Relaxed crystal structures

W2NiCu (I4/mmm), relaxed in r2SCAN:
{"group": "I4/mmm", "cell": {"a": 3.725, "c": 7.732}, "sites": [["W", "4d", 0, 0.5, 0.25], ["Ni", "2a", 0, 0, 0], ["Cu", "2b", 0, 0, 0.5]]}

W2NiCu (I-4m2), relaxed in r2SCAN:
{"group": "I-4m2", "cell": {"a": 3.736, "c": 7.776}, "sites": [["W", "2a", 0, 0, 0], ["W", "2c", 0, 0.5, 0.25], ["Ni", "2b", 0, 0, 0.5], ["Cu", "2d", 0, 0.5, 0.75]]}

W2NiCu (P-3), relaxed in r2SCAN:
{"group": "P-3", "cell": {"a": 4.453, "c": 63.048}, "sites": [["W", "2d", "1/3", "2/3", 0.0073], ["W", "2c", 0, 0, 0.0219], ["W", "2d", "2/3", "1/3", 0.0365], ["W", "2d", "1/3", "2/3", 0.051], ["W", "2c", 0, 0, 0.0656], ["W", "2d", "2/3", "1/3", 0.0802], ["W", "2d", "1/3", "2/3", 0.0947], ["W", "2c", 0, 0, 0.1094], ["W", "2d", "2/3", "1/3", 0.124], ["W", "2d", "1/3", "2/3", 0.1386], ["W", "2c", 0, 0, 0.1531], ["W", "2d", "2/3", "1/3", 0.1678], ["W", "2d", "1/3", "2/3", 0.1823], ["W", "2c", 0, 0, 0.1969], ["W", "2d", "2/3", "1/3", 0.2114], ["W", "2d", "1/3", "2/3", 0.226], ["W", "2c", 0, 0, 0.2411], ["W", "2d", "2/3", "1/3", 0.2546], ["W", "2d", "1/3", "2/3", 0.2699], ["W", "2c", 0, 0, 0.2869], ["Ni", "2d", "2/3", "1/3", 0.2929], ["Ni", "2d", "1/3", "2/3", 0.3081], ["Ni", "6g", 0.3327, 0.1511, 0.3255], ["Ni", "2c", 0, 0, 0.3576], ["Ni", "2d", "2/3", "1/3", 0.3581], ["Cu", "2d", "1/3", "2/3", 0.3506], ["Ni", "6g", 0.6564, -0.0109, 0.3872], ["Cu", "6g", 0.3334, 0.0023, 0.4192], ["Cu", "2c", 0, 0, 0.4515], ["Cu", "2d", "1/3", "2/3", 0.4513], ["Cu", "2d", "2/3", "1/3", 0.4516], ["Cu", "6g", 0.6662, -0.0007, 0.4838]]}

W2NiCu (P-3), relaxed in r2SCAN:
{"group": "P-3", "cell": {"a": 4.471, "c": 55.933}, "sites": [["W", "2d", "1/3", "2/3", 0.0081], ["W", "2c", 0, 0, 0.0246], ["W", "2d", "2/3", "1/3", 0.0408], ["W", "2d", "1/3", "2/3", 0.0573], ["W", "2c", 0, 0, 0.0736], ["W", "2d", "2/3", "1/3", 0.0901], ["W", "2d", "1/3", "2/3", 0.1063], ["W", "2c", 0, 0, 0.1229], ["W", "2d", "2/3", "1/3", 0.1391], ["W", "2d", "1/3", "2/3", 0.1556], ["W", "2c", 0, 0, 0.1718], ["W", "2d", "2/3", "1/3", 0.1884], ["W", "2d", "1/3", "2/3", 0.205], ["W", "2c", 0, 0, 0.2205], ["W", "2d", "2/3", "1/3", 0.2369], ["W", "2d", "1/3", "2/3", 0.2579], ["Ni", "2c", 0, 0, 0.2639], ["W", "2d", "2/3", "1/3", 0.2823], ["Ni", "6g", 0.1632, 0.3335, 0.3028], ["Ni", "2c", 0, 0, 0.3397], ["Ni", "2d", "1/3", "2/3", 0.3394], ["W", "2d", "2/3", "1/3", 0.3342], ["Ni", "6g", 0.6662, 0.0105, 0.3731], ["Cu", "6g", 0.3326, -0.0007, 0.409], ["Cu", "2c", 0, 0, 0.4453], ["Cu", "2d", "1/3", "2/3", 0.4454], ["Cu", "2d", "2/3", "1/3", 0.4453], ["Cu", "6g", 0.6671, 0.0009, 0.4818]]}

W2NiCu (P-1), relaxed in r2SCAN:
{"group": "P-1", "cell": {"a": 2.685, "b": 4.418, "c": 91.99, "alpha": 88.66, "beta": 90.56, "gamma": 89.95}, "sites": [["W", "2i", 0.1684, 0.2465, 0.0071], ["W", "2i", 0.5052, 0.7396, 0.0214], ["W", "2i", 0.8419, 0.2326, 0.0357], ["W", "2i", 0.1788, 0.7257, 0.05], ["W", "2i", 0.5157, 0.2187, 0.0643], ["W", "2i", 0.8525, 0.7118, 0.0786], ["W", "2i", 0.1892, 0.2048, 0.0929], ["W", "2i", 0.5258, 0.6979, 0.1072], ["W", "2i", 0.8626, 0.1909, 0.1215], ["W", "2i", 0.1997, 0.684, 0.1357], ["W", "2i", 0.5365, 0.177, 0.15], ["W", "2i", 0.8732, 0.6701, 0.1643], ["W", "2i", 0.2096, 0.1631, 0.1786], ["W", "2i", 0.5468, 0.6562, 0.1929], ["W", "2i", 0.8829, 0.1493, 0.2072], ["W", "2i", 0.2197, 0.6423, 0.2215], ["W", "2i", 0.5571, 0.1354, 0.2356], ["W", "2i", 0.89, 0.6281, 0.2503], ["W", "2i", 0.231, 0.1213, 0.2639], ["W", "2i", 0.502, 0.6131, 0.2799], ["Ni", "2i", 0.8919, 0.1104, 0.2878], ["Ni", "2i", -0.0552, 0.4961, 0.3056], ["Ni", "2i", 0.4194, -0.0334, 0.3078], ["Ni", "2i", -0.065, 0.8039, 0.3282], ["Ni", "2i", 0.4444, 0.3143, 0.3276], ["Ni", "2i", -0.0513, 0.1434, 0.3488], ["Ni", "2i", 0.4458, 0.64, 0.3489], ["Ni", "2i", -0.046, 0.478, 0.3697], ["Ni", "2i", 0.4544, -0.0278, 0.3698], ["Ni", "2i", -0.0383, 0.811, 0.3908], ["Cu", "2i", 0.4617, 0.3108, 0.3911], ["Cu", "2i", -0.0307, 0.1477, 0.4127], ["Cu", "2i", 0.4693, 0.6512, 0.4125], ["Cu", "2i", -0.023, 0.4875, 0.4344], ["Cu", "2i", 0.477, -0.0132, 0.4345], ["Cu", "2i", -0.0153, 0.8246, 0.4563], ["Cu", "2i", 0.4847, 0.3248, 0.4563], ["Cu", "2i", -0.0077, 0.1626, 0.4781], ["Cu", "2i", 0.4923, 0.6624, 0.4781], ["Cu", "1g", 0, 0.5, 0.5], ["Cu", "1f", 0.5, 0, 0.5]]}

W2NiCu (P1), relaxed in r2SCAN:
{"group": "P1", "cell": {"a": 4.455, "b": 4.455, "c": 59.394, "alpha": 89.97, "beta": 89.97, "gamma": 120.02}, "sites": [["W", "1a", 0.3333, 0.6667, 0.0077], ["W", "1a", -0.0002, -0.0002, 0.0232], ["W", "1a", 0.6662, 0.3329, 0.0387], ["W", "1a", 0.3327, 0.666, 0.0541], ["W", "1a", -0.0009, -0.0008, 0.0696], ["W", "1a", 0.6655, 0.3323, 0.0851], ["W", "1a", 0.332, 0.6654, 0.1006], ["W", "1a", -0.0016, -0.0015, 0.1161], ["W", "1a", 0.6649, 0.3316, 0.1315], ["W", "1a", 0.3313, 0.6647, 0.1471], ["W", "1a", -0.0022, -0.0022, 0.1625], ["W", "1a", 0.6642, 0.331, 0.178], ["W", "1a", 0.3306, 0.6641, 0.1933], ["W", "1a", -0.003, -0.0028, 0.2089], ["W", "1a", 0.6635, 0.3303, 0.2248], ["W", "1a", 0.3298, 0.6634, 0.2392], ["W", "1a", -0.0035, -0.0034, 0.2551], ["W", "1a", 0.6628, 0.3298, 0.2741], ["Ni", "1a", 0.33, 0.6634, 0.28], ["Ni", "1a", -0.0032, -0.0003, 0.2956], ["Ni", "1a", -0.0043, 0.4958, 0.3144], ["Ni", "1a", 0.4995, 0.501, 0.3145], ["Ni", "1a", 0.4938, -0.0007, 0.3144], ["W", "1a", -0.0073, -0.0046, 0.3406], ["Ni", "1a", 0.663, 0.3317, 0.3487], ["Ni", "1a", 0.3296, 0.6654, 0.3491], ["Cu", "1a", 0.333, 0.3327, 0.381], ["Ni", "1a", 0.6833, 0.0056, 0.3801], ["Ni", "1a", 1.0024, 0.6826, 0.3802], ["Cu", "1a", 0.3392, 0.0029, 0.4143], ["Cu", "1a", 0.0021, 0.3395, 0.4143], ["Cu", "1a", 0.6744, 0.6751, 0.4144], ["Cu", "1a", 0.0057, 0.0063, 0.4487], ["Cu", "1a", 0.3383, 0.6721, 0.4486], ["Cu", "1a", 0.6715, 0.339, 0.4487], ["Cu", "1a", 0.6719, 0.0055, 0.483], ["Cu", "1a", 0.0051, 0.6724, 0.483], ["Cu", "1a", 0.3384, 0.3389, 0.483], ["Cu", "1a", 0.3383, 0.0058, 0.5173], ["Cu", "1a", 0.0053, 0.3387, 0.5173], ["Cu", "1a", 0.6718, 0.6723, 0.5173], ["Cu", "1a", 0.0051, 0.0054, 0.5517], ["Cu", "1a", 0.3384, 0.6723, 0.5516], ["Cu", "1a", 0.672, 0.3387, 0.5517], ["Cu", "1a", 0.6707, 0.0053, 0.586], ["Cu", "1a", 0.0051, 0.6711, 0.586], ["Cu", "1a", 0.3394, 0.3397, 0.5859], ["Ni", "1a", 0.6826, 0.684, 0.6198], ["Ni", "1a", 0.3261, 1.0042, 0.6198], ["Ni", "1a", 0.0062, 0.3273, 0.6198], ["Ni", "1a", 0.6716, 0.3383, 0.6509], ["Ni", "1a", 0.3381, 0.6717, 0.6513], ["W", "1a", 0.0047, 0.0048, 0.659], ["Ni", "1a", 0.0051, 0.5075, 0.6855], ["Ni", "1a", 0.5013, 0.5021, 0.6855], ["Ni", "1a", 0.5067, 0.0038, 0.6855], ["Ni", "1a", 0.004, 0.0042, 0.7043], ["Ni", "1a", 0.6706, 0.3376, 0.7199], ["W", "1a", 0.3373, 0.6708, 0.7258], ["W", "1a", 0.0037, 0.0038, 0.7448], ["W", "1a", 0.6702, 0.3369, 0.7607], ["W", "1a", 0.3366, 0.67, 0.7751], ["W", "1a", 0.0031, 0.0031, 0.791], ["W", "1a", 0.6695, 0.3362, 0.8066], ["W", "1a", 0.336, 0.6693, 0.8219], ["W", "1a", 0.0024, 0.0025, 0.8374], ["W", "1a", 0.6689, 0.3356, 0.8528], ["W", "1a", 0.3353, 0.6687, 0.8684], ["W", "1a", 0.0018, 0.0018, 0.8838], ["W", "1a", 0.6682, 0.3349, 0.8993], ["W", "1a", 0.3346, 0.668, 0.9148], ["W", "1a", 0.0011, 0.0011, 0.9303], ["W", "1a", 0.6675, 0.3342, 0.9458], ["W", "1a", 0.334, 0.6674, 0.9612], ["W", "1a", 0.0004, 0.0005, 0.9767], ["W", "1a", 0.6669, 0.3336, 0.9922]]}

W2NiCu (P1), relaxed in r2SCAN:
{"group": "P1", "cell": {"a": 4.455, "b": 4.454, "c": 62.494, "alpha": 90.04, "beta": 89.93, "gamma": 120.01}, "sites": [["W", "1a", 0, 0, 0], ["W", "1a", 0.3331, 0.6667, 0.0147], ["W", "1a", 0.6662, 0.3334, 0.0295], ["W", "1a", -0.0007, 0.0001, 0.0441], ["W", "1a", 0.3324, 0.6668, 0.0589], ["W", "1a", 0.6655, 0.3334, 0.0735], ["W", "1a", -0.0014, 0.0001, 0.0883], ["W", "1a", 0.3317, 0.6668, 0.103], ["W", "1a", 0.6648, 0.3335, 0.1178], ["W", "1a", -0.0021, 0.0002, 0.1324], ["W", "1a", 0.331, 0.6669, 0.1472], ["W", "1a", 0.6641, 0.3336, 0.1618], ["W", "1a", -0.0028, 0.0003, 0.1766], ["W", "1a", 0.3303, 0.667, 0.1911], ["W", "1a", 0.6633, 0.3337, 0.206], ["W", "1a", -0.0035, 0.0005, 0.2211], ["W", "1a", 0.3296, 0.6672, 0.2347], ["W", "1a", 0.6628, 0.3339, 0.2499], ["W", "1a", -0.004, 0.0005, 0.2678], ["Ni", "1a", 0.3298, 0.6668, 0.2735], ["Ni", "1a", 0.6613, 0.3352, 0.2883], ["Ni", "1a", 0.1569, 0.3337, 0.3064], ["Ni", "1a", 0.6612, 0.8317, 0.3064], ["Ni", "1a", 0.1632, 0.838, 0.306], ["W", "1a", 0.6592, 0.3335, 0.3312], ["Ni", "1a", -0.0048, -0.0013, 0.3388], ["Ni", "1a", 0.3247, 0.6695, 0.3392], ["Ni", "1a", 0.6647, 0.0155, 0.3691], ["Ni", "1a", -0.017, 0.6594, 0.3695], ["Ni", "1a", 0.3375, 0.3371, 0.3691], ["W", "1a", 0.3242, 0.0037, 0.401], ["Ni", "1a", -0.0033, 0.3382, 0.4014], ["Ni", "1a", 0.6623, 0.6718, 0.4015], ["Ni", "1a", 0.0159, 0.0045, 0.4337], ["Cu", "1a", 0.3472, 0.6658, 0.4345], ["Cu", "1a", 0.6861, 0.3432, 0.4344], ["Cu", "1a", 0.6788, 0.0043, 0.4668], ["Cu", "1a", 0.0134, 0.675, 0.4667], ["Cu", "1a", 0.3429, 0.3323, 0.4667], ["Cu", "1a", 0.3439, 0.0028, 0.4996], ["Cu", "1a", 0.0113, 0.3372, 0.4993], ["Cu", "1a", 0.6768, 0.6698, 0.4993], ["Cu", "1a", 0.6771, 0.0029, 0.5321], ["Cu", "1a", 0.009, 0.6687, 0.5321], ["Cu", "1a", 0.3431, 0.3359, 0.5321], ["Cu", "1a", 0.0092, 0.0018, 0.5647], ["Cu", "1a", 0.3418, 0.6687, 0.5646], ["Cu", "1a", 0.675, 0.335, 0.5647], ["Cu", "1a", 0.341, 0.0013, 0.5973], ["Cu", "1a", 0.0076, 0.3342, 0.5973], ["Cu", "1a", 0.6744, 0.6681, 0.5973], ["Cu", "1a", 0.6655, -0.0079, 0.63], ["Cu", "1a", 0.0151, 0.6681, 0.63], ["Cu", "1a", 0.339, 0.3411, 0.63], ["Ni", "1a", 0.0056, -0.0004, 0.6609], ["Ni", "1a", 0.6723, 0.3328, 0.6606], ["W", "1a", 0.3385, 0.666, 0.67], ["Ni", "1a", 0.8364, 0.6671, 0.6936], ["Ni", "1a", 0.3375, 0.1634, 0.6936], ["Ni", "1a", 0.8411, 0.1682, 0.6936], ["Ni", "1a", 0.3381, 0.6663, 0.7117], ["Ni", "1a", 0.6712, 0.3328, 0.7264], ["W", "1a", 0.0044, -0.0004, 0.7321], ["W", "1a", 0.3373, 0.6662, 0.7502], ["W", "1a", 0.6704, 0.3329, 0.7653], ["W", "1a", 0.0035, -0.0004, 0.779], ["W", "1a", 0.3366, 0.6663, 0.794], ["W", "1a", 0.6697, 0.333, 0.8089], ["W", "1a", 0.0028, -0.0003, 0.8234], ["W", "1a", 0.3359, 0.6664, 0.8382], ["W", "1a", 0.669, 0.3331, 0.8528], ["W", "1a", 0.0021, -0.0002, 0.8677], ["W", "1a", 0.3352, 0.6665, 0.8822], ["W", "1a", 0.6683, 0.3332, 0.897], ["W", "1a", 0.0014, -0.0001, 0.9117], ["W", "1a", 0.3345, 0.6666, 0.9265], ["W", "1a", 0.6676, 0.3332, 0.9411], ["W", "1a", 0.0007, -0.0001, 0.9559], ["W", "1a", 0.3338, 0.6666, 0.9705], ["W", "1a", 0.6669, 0.3333, 0.9853]]}

W2NiCu (Pbcm), relaxed in r2SCAN:
{"group": "Pbcm", "cell": {"a": 44.47, "b": 4.464, "c": 4.362}, "sites": [["W", "4d", 0.0182, 0.0001, 0.25], ["W", "4d", 0.0539, 0.4999, 0.25], ["W", "4d", 0.0904, -0.0001, 0.25], ["W", "4d", 0.1261, 0.5, 0.25], ["W", "4d", 0.1624, -0.0001, 0.25], ["W", "4d", 0.1982, 0.4977, 0.25], ["W", "4d", 0.2341, 0.9861, 0.25], ["W", "4d", 0.3205, 0.4478, 0.25], ["Ni", "4d", 0.2633, 0.4582, 0.25], ["Ni", "4d", 0.2909, 0.9375, 0.25], ["Ni", "4d", 0.3488, 0.9186, 0.25], ["Ni", "4d", 0.3753, 0.4107, 0.25], ["Cu", "4d", 0.4028, 0.9125, 0.25], ["Cu", "4d", 0.4309, 0.4111, 0.25], ["Cu", "4d", 0.4582, 0.9107, 0.25], ["Cu", "4d", 0.4864, 0.4109, 0.25]]}
